Relaxed point defects in MoO3 (Pnma)

Each is one defect in a periodic cell, named by the atoms that it adds and removes. Nearby atoms may have rearranged, and its site needn't be the most stable one. Unless it was free, the lattice is the bulk crystal's, which may come from another functional.

One Mo vacancy (Mo31O96, charge -6, atomic moments summing to 1.8 μB), loosely relaxed in r2SCAN+rVV10:
127
Lattice="0 7.3546 -7.813 0 -7.3546 -7.813 -13.7665 0 0" pbc="T T T"
O -11.614 0.929 -14.559
Mo -5.394 0.919 -13.872
O -3.728 0.919 -13.809
O -5.962 -0.922 -13.723
O -1.191 -0.944 -13.741
O -9.971 -0.915 -13.578
O -12.432 0.925 -13.553
O -7.78 0.92 -13.645
Mo -8.31 -0.919 -13.437
Mo -1.422 -0.919 -12.026
Mo -1.42 2.761 -12.026
O -3.085 -0.878 -11.866
O -3.083 2.72 -11.865
O -5.634 -2.762 -11.778
O -5.615 0.92 -11.788
O -0.862 0.92 -11.786
O -0.949 -2.761 -11.721
O -12.871 -0.955 -11.7
O -8.111 -0.93 -11.67
O -12.871 2.793 -11.694
O -8.108 2.77 -11.669
O -10.632 -2.768 -11.588
O -10.615 0.914 -11.614
Mo -12.3 -2.768 -11.462
Mo -12.278 0.918 -11.52
Mo -5.406 -2.757 -9.961
Mo -5.421 0.919 -9.966
Mo -5.406 4.595 -9.962
O -1.189 -4.586 -9.873
O -3.74 -2.738 -9.895
O -1.244 -0.879 -9.873
O -3.755 0.918 -9.87
O -1.244 2.718 -9.875
O -3.74 4.579 -9.896
O -5.968 -4.594 -9.81
O -5.99 -0.921 -9.819
O -12.54 0.919 -9.757
O -7.8 0.92 -9.759
O -5.989 2.758 -9.816
O -12.551 -2.755 -9.737
O -7.808 -2.766 -9.74
O -9.992 -0.923 -9.674
O -9.991 2.76 -9.674
O -12.554 4.598 -9.738
O -7.807 4.605 -9.738
O -9.989 -4.682 -9.636
Mo -8.327 -4.608 -9.526
Mo -8.33 -0.922 -9.53
Mo -8.329 2.762 -9.529
Mo -1.342 -4.614 -8.136
Mo -1.446 -0.907 -8.138
Mo -1.446 2.747 -8.14
Mo -1.343 6.454 -8.134
O -5.627 -6.438 -7.874
O -3.001 -4.456 -7.903
O -5.596 -2.749 -7.873
O -12.888 -0.902 -7.858
O -3.106 -0.897 -7.934
O -5.626 0.917 -7.872
O -12.889 2.743 -7.861
O -3.106 2.736 -7.936
O -5.596 4.59 -7.874
O -3.001 6.296 -7.9
O -1.1 -6.434 -7.818
O -8.102 -4.614 -7.76
O -13.002 -4.445 -7.824
O -0.951 -2.681 -7.812
O -8.118 -0.915 -7.768
O -0.922 0.92 -7.806
O -8.118 2.753 -7.766
O -0.951 4.52 -7.814
O -13.004 6.284 -7.82
O -8.1 6.454 -7.762
O -10.699 -2.84 -7.737
O -10.655 0.92 -7.739
O -10.7 4.681 -7.741
Mo -12.323 0.921 -7.592
Mo -12.369 -2.806 -7.519
Mo -12.37 4.646 -7.519
Mo -5.407 -2.752 -6.051
Mo -5.415 0.919 -6.056
Mo -5.408 4.589 -6.052
O -3.749 0.921 -5.963
O -5.961 -4.595 -5.914
O -1.189 -4.573 -5.928
O -7.779 -2.756 -5.854
O -3.744 -2.725 -5.927
O -5.99 -0.914 -5.904
O -1.24 -0.892 -5.93
O -12.553 0.921 -5.861
O -1.238 2.735 -5.931
O -5.992 2.753 -5.908
O -7.781 4.596 -5.854
O -3.746 4.56 -5.926
O -9.97 -4.594 -5.757
O -12.551 -2.717 -5.754
O -9.991 -0.946 -5.785
O -7.807 0.92 -5.835
O -9.993 2.783 -5.784
O -12.55 4.551 -5.754
Mo -8.309 -4.594 -5.622
Mo -8.331 -0.922 -5.625
Mo -8.332 2.762 -5.625
Mo -1.435 -0.91 -4.205
Mo -1.435 2.753 -4.205
O -5.633 -2.759 -3.965
O -3.093 -0.887 -4.008
O -5.6 0.921 -3.958
O -3.092 2.729 -4.01
O -0.95 -2.751 -3.908
O -12.88 -0.92 -3.931
O -8.136 -0.927 -3.858
O -10.63 0.919 -3.853
O -0.91 0.921 -3.899
O -12.879 2.759 -3.926
O -8.136 2.766 -3.858
O -10.633 -2.743 -3.772
Mo -12.301 -2.747 -3.649
Mo -12.297 0.919 -3.619
O -1.189 -0.926 -2.058
Mo -5.399 0.919 -2.138
O -5.968 -0.923 -2.002
O -3.734 0.919 -2.012
O -12.467 0.915 -1.945
O -7.76 0.92 -1.949
O -9.988 -0.834 -1.824
Mo -8.326 -0.907 -1.714

One interstitial O atom (Mo32O97, charge -2), loosely relaxed in r2SCAN+rVV10:
129
Lattice="0 7.3546 -7.813 0 -7.3546 -7.813 -13.7665 0 0" pbc="T T T"
Mo -5.378 0.914 -13.974
O -3.727 0.864 -13.807
O -5.924 -0.922 -13.67
O -1.271 -0.947 -13.742
O -7.754 0.918 -13.663
O -12.545 0.946 -13.646
O -9.94 -0.964 -13.442
Mo -8.285 -0.927 -13.359
Mo -1.473 -0.924 -12.023
Mo -1.477 2.758 -12.04
O -5.623 -2.765 -11.788
O -3.136 -0.926 -11.843
O -5.604 0.918 -11.793
O -0.939 0.915 -11.753
O -12.884 2.756 -11.752
O -3.141 2.755 -11.849
O -0.949 -2.766 -11.708
O -12.882 -0.934 -11.732
O -10.684 -2.782 -11.588
O -7.989 -0.927 -11.641
O -10.681 0.903 -11.598
O -7.898 2.762 -11.603
Mo -12.345 0.918 -11.462
Mo -12.342 -2.76 -11.409
Mo -5.394 -2.758 -10.062
Mo -5.369 0.922 -10.067
Mo -5.371 4.597 -10.066
O -1.457 -4.593 -9.898
O -3.74 -2.766 -9.895
O -1.234 -0.898 -9.872
O -3.716 0.919 -9.91
O -1.246 2.761 -9.875
O -3.717 4.597 -9.914
O -5.912 -0.918 -9.758
O -7.72 0.924 -9.764
O -7.722 4.594 -9.757
O -9.919 -4.594 -9.71
O -5.935 -4.596 -9.745
O -7.744 -2.759 -9.747
O -12.522 -2.739 -9.665
O -9.91 -0.871 -9.722
O -12.576 0.923 -9.744
O -9.92 2.757 -9.667
O -5.881 2.759 -9.744
O -12.58 4.596 -9.75
Mo -8.272 -0.909 -9.468
Mo -8.27 2.758 -9.472
Mo -8.281 -4.596 -9.444
Mo -1.546 -4.595 -8.161
Mo -1.436 -0.928 -8.14
Mo -1.431 2.759 -8.144
Mo -1.447 6.441 -8.141
O -13.282 -4.61 -7.961
O -3.113 6.337 -7.953
O -5.621 -6.443 -7.886
O -5.619 -2.748 -7.886
O -3.102 -0.835 -7.95
O -5.607 0.916 -7.891
O -3.096 2.762 -7.933
O -5.606 4.601 -7.892
O -1.123 -6.457 -7.838
O -3.211 -4.592 -7.836
O -1.099 -2.741 -7.834
O -12.968 -0.888 -7.78
O -0.928 0.945 -7.817
O -12.901 2.761 -7.828
O -0.925 4.574 -7.813
O -12.968 6.414 -7.785
O -10.615 -6.894 -7.721
O -8.146 -4.598 -7.703
O -10.616 -2.287 -7.719
O -8.097 -0.901 -7.732
O -10.738 0.85 -7.704
O -8.064 2.756 -7.739
O -10.74 4.668 -7.708
O -8.098 6.426 -7.732
Mo -12.164 -6.248 -7.543
O -11.12 -4.596 -7.478
Mo -12.148 -2.969 -7.54
Mo -12.401 0.867 -7.491
Mo -12.403 4.648 -7.492
Mo -5.378 -2.749 -6.16
Mo -5.391 0.92 -6.163
Mo -5.391 4.598 -6.164
O -3.727 -2.701 -5.992
O -3.739 0.913 -5.987
O -3.74 4.603 -5.984
O -5.882 -4.595 -5.863
O -1.304 -4.6 -5.937
O -7.755 -2.755 -5.856
O -5.925 -0.914 -5.857
O -1.269 -0.888 -5.928
O -7.748 0.924 -5.865
O -5.921 2.76 -5.865
O -1.218 2.756 -5.931
O -7.748 4.594 -5.871
O -12.547 -2.792 -5.832
O -12.57 0.957 -5.744
O -9.949 2.76 -5.727
O -12.569 4.566 -5.746
O -9.941 -0.874 -5.627
Mo -8.294 2.759 -5.563
O -9.9 -4.597 -5.463
Mo -8.251 -4.596 -5.504
Mo -8.286 -0.912 -5.546
Mo -1.474 -0.913 -4.21
Mo -1.5 2.758 -4.221
O -3.17 2.756 -4.132
O -5.607 -2.755 -3.98
O -3.137 -0.909 -4.032
O -5.623 0.928 -3.976
O -0.941 -2.754 -3.943
O -12.88 -0.905 -3.926
O -0.95 0.928 -3.892
O -10.679 -2.743 -3.786
O -7.99 -0.915 -3.828
O -10.681 0.947 -3.776
O -12.899 2.759 -3.839
O -8.046 2.762 -3.842
Mo -12.344 -2.757 -3.656
Mo -12.339 0.92 -3.604
Mo -5.394 0.923 -2.25
O -1.239 -0.947 -2.059
O -3.74 0.928 -2.083
O -9.912 -0.965 -1.907
O -5.913 -0.917 -1.946
O -12.524 0.893 -1.86
O -7.747 0.922 -1.939
Mo -8.273 -0.927 -1.655

One interstitial O atom (Mo32O97, charge -1, atomic moments summing to 0.9 μB), loosely relaxed in r2SCAN+rVV10:
129
Lattice="0 7.3546 -7.813 0 -7.3546 -7.813 -13.7665 0 0" pbc="T T T"
Mo -5.39 0.917 -13.979
O -3.736 0.9 -13.811
O -5.921 -0.92 -13.678
O -1.26 -0.935 -13.744
O -7.761 0.916 -13.672
O -12.568 0.938 -13.629
O -9.937 -0.974 -13.428
Mo -8.28 -0.929 -13.355
Mo -1.468 -0.922 -12.024
Mo -1.473 2.759 -12.034
O -5.62 -2.76 -11.795
O -3.128 -0.921 -11.848
O -5.614 0.919 -11.798
O -3.132 2.755 -11.845
O -0.937 -2.762 -11.71
O -12.869 -0.926 -11.732
O -0.932 0.918 -11.738
O -12.882 2.757 -11.74
O -10.678 -2.784 -11.591
O -7.984 -0.923 -11.64
O -10.683 0.93 -11.597
O -8 2.761 -11.628
Mo -12.334 -2.758 -11.409
Mo -12.343 0.92 -11.436
Mo -5.393 -2.757 -10.069
Mo -5.382 0.922 -10.072
Mo -5.382 4.596 -10.072
O -1.392 -4.592 -9.875
O -3.738 -2.763 -9.904
O -1.235 -0.909 -9.861
O -3.727 0.919 -9.911
O -1.239 2.76 -9.861
O -3.727 4.596 -9.914
O -5.932 -4.596 -9.759
O -7.746 -2.758 -9.757
O -5.918 -0.918 -9.759
O -7.734 0.925 -9.767
O -5.906 2.758 -9.759
O -7.733 4.59 -9.761
O -9.918 -4.598 -9.707
O -12.515 -2.725 -9.669
O -9.917 -0.887 -9.717
O -12.566 0.92 -9.717
O -12.568 4.6 -9.718
O -9.936 2.759 -9.636
Mo -8.274 -4.598 -9.466
Mo -8.274 -0.912 -9.469
Mo -8.281 2.757 -9.464
Mo -1.531 -4.594 -8.142
Mo -1.447 -0.926 -8.132
Mo -1.445 2.759 -8.134
Mo -1.453 6.443 -8.132
O -13.177 -4.605 -7.961
O -3.116 6.389 -7.952
O -5.623 -6.437 -7.891
O -3.193 -4.587 -7.888
O -5.621 -2.755 -7.891
O -3.11 -0.885 -7.949
O -5.61 0.92 -7.894
O -3.105 2.761 -7.942
O -5.608 4.596 -7.895
O -1.038 -6.44 -7.826
O -1.018 -2.752 -7.821
O -12.957 -0.899 -7.786
O -0.931 0.934 -7.817
O -12.885 2.76 -7.823
O -0.93 4.584 -7.813
O -12.959 6.42 -7.787
O -10.644 -6.928 -7.651
O -8.123 -4.599 -7.727
O -8.103 -0.906 -7.734
O -10.721 0.857 -7.687
O -8.061 2.756 -7.736
O -10.723 4.661 -7.688
O -8.102 6.428 -7.735
O -10.647 -2.26 -7.646
Mo -12.224 -6.385 -7.525
O -11.27 -4.593 -7.545
Mo -12.223 -2.817 -7.525
Mo -12.381 0.888 -7.493
Mo -12.383 4.627 -7.492
Mo -5.39 -2.753 -6.166
Mo -5.388 0.921 -6.168
Mo -5.388 4.597 -6.168
O -3.736 -2.737 -5.994
O -3.735 0.915 -5.995
O -3.735 4.602 -5.993
O -5.918 -4.595 -5.865
O -1.289 -4.599 -5.939
O -7.761 -2.755 -5.864
O -5.921 -0.916 -5.865
O -1.258 -0.898 -5.93
O -7.744 0.923 -5.865
O -5.918 2.759 -5.864
O -1.218 2.756 -5.933
O -7.744 4.593 -5.871
O -12.574 -2.779 -5.817
O -12.569 0.947 -5.756
O -12.569 4.573 -5.755
O -9.944 2.758 -5.731
O -9.926 -4.596 -5.617
O -9.937 -0.864 -5.613
Mo -8.288 2.758 -5.564
Mo -8.267 -4.596 -5.537
Mo -8.28 -0.91 -5.542
Mo -1.468 -0.913 -4.21
Mo -1.483 2.759 -4.218
O -3.148 2.757 -4.106
O -5.617 -2.758 -3.984
O -3.128 -0.913 -4.037
O -5.618 0.922 -3.983
O -0.934 -2.755 -3.927
O -12.869 -0.913 -3.922
O -0.937 0.926 -3.893
O -10.685 -2.767 -3.787
O -7.982 -0.921 -3.826
O -10.678 0.946 -3.779
O -12.884 2.759 -3.847
O -8.045 2.761 -3.842
Mo -12.345 -2.759 -3.625
Mo -12.333 0.919 -3.598
Mo -5.393 0.92 -2.257
O -3.738 0.927 -2.089
O -1.238 -0.934 -2.047
O -9.916 -0.954 -1.904
O -5.917 -0.919 -1.946
O -12.515 0.883 -1.859
O -7.746 0.918 -1.95
Mo -8.273 -0.928 -1.657

One interstitial Mo atom (Mo33O96, charge +6), loosely relaxed in r2SCAN+rVV10:
129
Lattice="0 7.3546 -7.813 0 -7.3546 -7.813 -13.7665 0 0" pbc="T T T"
Mo -5.351 0.868 -13.968
O -1.274 -0.92 -13.776
O -3.7 0.9 -13.817
O -12.618 0.909 -13.652
O -7.711 0.937 -13.651
O -5.918 -0.935 -13.649
O -9.936 -0.833 -13.558
Mo -8.291 -0.915 -13.341
Mo -1.48 -0.929 -12.036
Mo -1.483 2.759 -12.025
O -3.13 -0.919 -11.858
O -3.133 2.756 -11.86
O -5.615 0.946 -11.795
O -5.586 -2.766 -11.749
O -0.935 -2.756 -11.705
O -12.891 -0.914 -11.694
O -0.924 0.917 -11.729
O -12.899 2.758 -11.702
O -10.703 -2.743 -11.573
O -8.089 -0.926 -11.62
O -10.743 0.945 -11.62
O -8.063 2.762 -11.607
Mo -12.359 -2.752 -11.399
Mo -12.387 0.923 -11.343
Mo -5.359 0.947 -10.068
Mo -5.359 4.569 -10.069
Mo -7.964 -4.596 -10.017
Mo -5.308 -2.689 -10.036
O -3.658 -2.719 -9.896
O -3.709 0.964 -9.93
O -3.709 4.551 -9.93
O -5.969 -4.597 -9.755
O -1.293 -4.594 -9.781
O -5.909 -0.896 -9.756
O -1.303 -0.908 -9.8
O -7.812 0.945 -9.767
O -5.968 2.758 -9.756
O -1.255 2.76 -9.836
O -7.812 4.572 -9.762
O -9.813 -4.593 -9.698
O -7.753 -2.766 -9.745
O -9.983 2.759 -9.704
O -12.567 -2.768 -9.65
O -9.949 -0.961 -9.559
O -12.531 0.913 -9.619
Mo -8.337 2.759 -9.556
O -12.531 4.604 -9.619
Mo -8.295 -0.896 -9.432
Mo -1.582 -4.596 -8.083
Mo -1.614 -0.825 -8.098
Mo -1.527 2.759 -8.119
Mo -1.615 6.341 -8.098
O -3.235 -4.597 -7.964
O -3.266 -0.831 -7.979
O -3.179 2.759 -7.983
O -3.268 6.344 -7.979
O -5.595 -6.44 -7.883
O -5.595 -2.755 -7.883
O -5.621 0.938 -7.872
O -5.621 4.578 -7.873
O -0.951 -6.471 -7.795
O -12.994 -4.596 -7.797
Mo -10.02 -4.595 -7.824
O -8.219 -4.599 -7.795
O -0.95 -2.722 -7.792
O -12.805 -0.917 -7.806
O -0.96 0.927 -7.798
O -12.87 2.758 -7.791
O -8.137 2.756 -7.754
O -0.959 4.59 -7.793
O -12.804 6.432 -7.805
O -10.792 -6.207 -7.721
O -10.791 -2.983 -7.719
O -8.033 -0.91 -7.717
O -8.032 6.433 -7.718
O -10.644 0.99 -7.608
O -10.644 4.526 -7.608
Mo -12.726 -6.503 -7.532
Mo -12.724 -2.689 -7.531
Mo -12.303 0.976 -7.473
Mo -12.303 4.538 -7.474
Mo -5.351 -2.708 -6.156
Mo -5.361 0.941 -6.152
Mo -5.361 4.575 -6.153
O -1.279 -4.599 -5.958
O -3.7 -2.741 -6.005
O -1.274 -0.914 -5.962
O -3.711 0.96 -5.999
O -3.711 4.555 -6
O -9.792 -4.596 -5.852
O -5.988 -4.597 -5.885
Mo -8.322 2.758 -5.912
O -1.269 2.755 -5.946
O -7.711 -2.774 -5.843
O -12.617 -2.745 -5.838
O -5.917 -0.905 -5.837
O -12.572 0.913 -5.766
O -7.809 0.941 -5.824
O -5.967 2.759 -5.845
O -12.573 4.604 -5.767
O -7.81 4.577 -5.83
O -9.936 -1.004 -5.742
O -9.957 2.758 -5.684
Mo -8.025 -4.595 -5.491
Mo -8.291 -0.923 -5.528
Mo -1.479 -0.908 -4.223
Mo -1.477 2.758 -4.224
O -5.615 -2.786 -3.983
O -3.13 -0.918 -4.045
O -3.127 2.757 -4.024
O -0.924 -2.754 -3.92
O -12.892 -0.923 -3.881
O -5.585 0.927 -3.937
O -0.935 0.919 -3.887
O -12.871 2.758 -3.888
O -7.999 2.761 -3.908
O -10.744 -2.782 -3.807
O -8.089 -0.916 -3.806
O -10.703 0.907 -3.757
Mo -12.359 0.914 -3.585
Mo -12.388 -2.761 -3.53
Mo -5.308 0.85 -2.224
O -3.657 0.88 -2.084
O -1.303 -0.935 -1.987
O -5.909 -0.941 -1.944
O -7.754 0.929 -1.938
O -12.567 0.93 -1.836
O -9.95 -0.875 -1.745
Mo -8.295 -0.941 -1.62

One interstitial Mo atom (Mo33O96, charge +5, atomic moments summing to 0.9 μB), loosely relaxed in r2SCAN+rVV10:
129
Lattice="0 7.3546 -7.813 0 -7.3546 -7.813 -13.7665 0 0" pbc="T T T"
Mo -5.352 0.871 -13.969
O -1.277 -0.922 -13.77
O -3.701 0.907 -13.812
O -5.907 -0.932 -13.65
O -9.937 -0.842 -13.561
O -12.61 0.903 -13.644
O -7.697 0.943 -13.644
Mo -8.291 -0.922 -13.354
Mo -1.48 -0.928 -12.033
Mo -1.48 2.759 -12.028
O -3.132 -0.918 -11.854
O -3.132 2.757 -11.862
O -5.585 -2.766 -11.754
O -5.61 0.947 -11.793
O -0.941 -2.756 -11.703
O -12.895 -0.911 -11.692
O -0.928 0.919 -11.731
O -12.903 2.759 -11.714
O -10.702 -2.743 -11.568
O -8.085 -0.915 -11.623
O -10.738 0.946 -11.619
O -8.07 2.761 -11.601
Mo -12.358 -2.751 -11.4
Mo -12.384 0.925 -11.351
Mo -5.36 0.946 -10.065
Mo -5.361 4.57 -10.066
Mo -7.984 -4.596 -10.01
Mo -5.315 -2.694 -10.039
O -3.664 -2.729 -9.893
O -3.71 0.966 -9.922
O -3.71 4.549 -9.922
O -5.97 -4.597 -9.757
O -1.295 -4.593 -9.782
O -7.737 -2.763 -9.759
O -5.897 -0.899 -9.756
O -1.299 -0.903 -9.809
O -5.964 2.758 -9.754
O -1.259 2.76 -9.841
O -9.821 -4.594 -9.703
O -12.572 -2.758 -9.655
O -7.797 0.937 -9.745
O -9.983 2.759 -9.693
O -7.797 4.579 -9.74
O -9.95 -0.951 -9.571
O -12.534 0.932 -9.629
O -12.535 4.586 -9.63
Mo -8.337 2.758 -9.547
Mo -8.296 -0.898 -9.445
Mo -1.583 -4.596 -8.083
Mo -1.592 -0.829 -8.103
Mo -1.523 2.759 -8.122
Mo -1.592 6.344 -8.102
O -3.237 -4.596 -7.962
O -3.246 -0.841 -7.973
O -3.177 2.759 -7.978
O -3.246 6.353 -7.973
O -5.592 -6.437 -7.882
O -5.592 -2.758 -7.883
O -5.617 0.935 -7.872
O -5.617 4.581 -7.873
O -0.966 -6.468 -7.798
O -12.948 -4.596 -7.81
Mo -10.034 -4.595 -7.816
O -8.223 -4.598 -7.804
O -0.965 -2.725 -7.795
O -12.843 -0.89 -7.818
O -0.97 0.933 -7.796
O -12.88 2.758 -7.786
O -0.969 4.584 -7.791
O -12.842 6.406 -7.818
O -10.779 -6.218 -7.724
O -10.778 -2.971 -7.721
O -8.034 -0.934 -7.722
O -8.14 2.756 -7.746
O -8.034 6.456 -7.723
O -10.653 0.982 -7.611
O -10.653 4.534 -7.611
Mo -12.729 -6.491 -7.522
Mo -12.727 -2.702 -7.522
Mo -12.312 0.962 -7.471
Mo -12.312 4.553 -7.472
Mo -5.352 -2.71 -6.157
Mo -5.365 0.941 -6.151
Mo -5.365 4.576 -6.152
O -1.275 -4.599 -5.961
O -3.7 -2.747 -6
O -1.277 -0.911 -5.957
O -3.714 0.961 -5.994
O -3.714 4.554 -5.994
O -5.983 -4.597 -5.88
Mo -8.332 2.758 -5.899
O -1.273 2.755 -5.942
O -9.796 -4.596 -5.848
O -7.697 -2.781 -5.836
O -12.61 -2.74 -5.83
O -5.907 -0.908 -5.838
O -12.575 0.917 -5.758
O -7.8 0.924 -5.828
O -5.966 2.759 -5.846
O -12.575 4.6 -5.758
O -7.801 4.592 -5.834
O -9.937 -0.995 -5.745
O -9.968 2.758 -5.685
Mo -8.028 -4.596 -5.489
Mo -8.291 -0.916 -5.54
Mo -1.48 -0.908 -4.221
Mo -1.477 2.758 -4.221
O -5.61 -2.786 -3.98
O -3.132 -0.919 -4.042
O -3.128 2.757 -4.023
O -0.928 -2.756 -3.922
O -12.895 -0.926 -3.879
O -5.584 0.928 -3.941
O -0.941 0.919 -3.885
O -12.877 2.758 -3.878
O -8.01 2.76 -3.91
O -10.738 -2.783 -3.806
O -8.085 -0.928 -3.809
O -10.702 0.907 -3.752
Mo -12.358 0.913 -3.586
Mo -12.385 -2.762 -3.539
Mo -5.314 0.856 -2.226
O -3.663 0.889 -2.08
O -1.299 -0.941 -1.996
O -7.738 0.926 -1.951
O -5.897 -0.939 -1.944
O -9.951 -0.886 -1.758
O -12.573 0.92 -1.841
Mo -8.296 -0.94 -1.633

O in place of one Mo atom (Mo31O97, charge -2), loosely relaxed in r2SCAN+rVV10:
128
Lattice="0 7.3546 -7.813 0 -7.3546 -7.813 -13.7665 0 0" pbc="T T T"
Mo -5.426 0.92 -13.977
O -3.771 0.918 -13.865
O -1.219 -0.929 -13.77
O -12.653 0.919 -13.764
O -5.955 -0.917 -13.665
O -7.848 0.921 -13.648
O -9.97 -1.03 -13.504
Mo -8.317 -0.937 -13.355
Mo -1.442 -0.917 -12.054
Mo -1.441 2.754 -12.052
O -3.109 -0.879 -11.894
O -3.108 2.719 -11.888
O -5.678 -2.762 -11.791
O -0.938 -2.745 -11.752
O -12.833 -0.882 -11.815
O -5.669 0.924 -11.805
O -0.863 0.917 -11.787
O -12.833 2.717 -11.81
O -10.644 0.914 -11.675
O -10.632 -2.787 -11.552
O -8.079 -0.938 -11.629
O -8.076 2.78 -11.627
Mo -12.304 -2.765 -11.479
Mo -12.303 0.917 -11.429
Mo -5.423 -2.756 -10.067
Mo -5.441 0.921 -10.074
Mo -5.424 4.597 -10.066
O -1.208 -4.548 -9.879
O -3.768 -2.737 -9.939
O -1.237 -0.876 -9.892
O -3.787 0.919 -9.921
O -1.237 2.711 -9.894
O -3.769 4.577 -9.938
O -5.947 -4.592 -9.752
O -12.585 -2.648 -9.77
O -5.966 -0.919 -9.765
O -7.792 0.92 -9.771
O -5.966 2.76 -9.758
O -12.586 4.485 -9.773
O -7.819 -2.765 -9.744
O -12.484 0.915 -9.717
O -7.821 4.606 -9.741
O -9.986 -4.681 -9.59
O -9.985 -0.89 -9.629
O -9.985 2.727 -9.63
Mo -8.334 -0.918 -9.456
Mo -8.335 2.758 -9.454
Mo -8.335 -4.606 -9.45
Mo -1.453 -0.905 -8.159
Mo -1.454 2.739 -8.161
Mo -1.378 -4.609 -8.15
Mo -1.38 6.442 -8.15
O -3.119 -0.894 -7.967
O -3.121 2.728 -7.97
O -5.701 -6.438 -7.885
O -1.103 -6.438 -7.873
O -3.046 -4.476 -7.939
O -12.997 -4.403 -7.868
O -5.636 -2.749 -7.889
O -5.659 0.916 -7.888
O -5.637 4.596 -7.889
O -12.999 6.237 -7.866
O -3.047 6.313 -7.939
O -10.697 -2.817 -7.755
O -0.967 -2.677 -7.81
O -12.896 -0.877 -7.836
O -0.921 0.918 -7.812
O -12.898 2.713 -7.84
O -0.969 4.51 -7.814
O -10.699 4.657 -7.762
O -8.095 -4.62 -7.719
O -8.097 -0.909 -7.729
O -10.663 0.922 -7.651
O -8.098 2.749 -7.727
O -8.09 6.461 -7.719
Mo -12.371 -2.773 -7.528
Mo -12.335 0.919 -7.489
Mo -12.372 4.608 -7.529
O -11.994 -6.436 -7.086
O -10.749 -6.432 -7.033
Mo -5.425 -2.75 -6.158
Mo -5.423 0.92 -6.162
Mo -5.425 4.592 -6.158
O -1.219 -4.592 -5.955
O -3.775 -2.732 -5.967
O -3.77 0.919 -5.999
O -3.775 4.571 -5.969
O -5.956 -4.597 -5.859
O -7.763 -2.75 -5.867
O -1.244 -0.877 -5.932
O -1.244 2.722 -5.933
O -5.958 2.753 -5.854
O -7.763 4.591 -5.866
O -12.541 -2.717 -5.762
O -5.958 -0.913 -5.847
O -12.568 0.923 -5.774
O -7.804 0.919 -5.843
O -12.537 4.547 -5.763
O -9.97 -4.485 -5.683
O -9.981 -0.956 -5.728
O -9.981 2.792 -5.726
Mo -8.317 -4.577 -5.539
Mo -8.332 -0.919 -5.549
Mo -8.332 2.758 -5.549
Mo -1.438 -0.913 -4.212
Mo -1.438 2.753 -4.213
O -5.678 -2.761 -3.978
O -3.103 -0.897 -4.028
O -5.637 0.923 -3.973
O -3.102 2.738 -4.03
O -0.939 -2.771 -3.942
O -12.869 -0.934 -3.888
O -0.914 0.92 -3.874
O -12.867 2.771 -3.884
O -8.111 -0.929 -3.818
O -10.632 0.916 -3.79
O -8.108 2.769 -3.819
Mo -12.305 -2.753 -3.668
O -10.633 -2.727 -3.742
Mo -12.304 0.918 -3.56
Mo -5.423 0.92 -2.243
O -1.208 -0.966 -2.066
O -7.769 0.921 -1.96
O -3.772 0.917 -2.046
O -5.95 -0.922 -1.946
O -12.474 0.914 -1.89
O -9.986 -0.826 -1.769
Mo -8.335 -0.907 -1.636
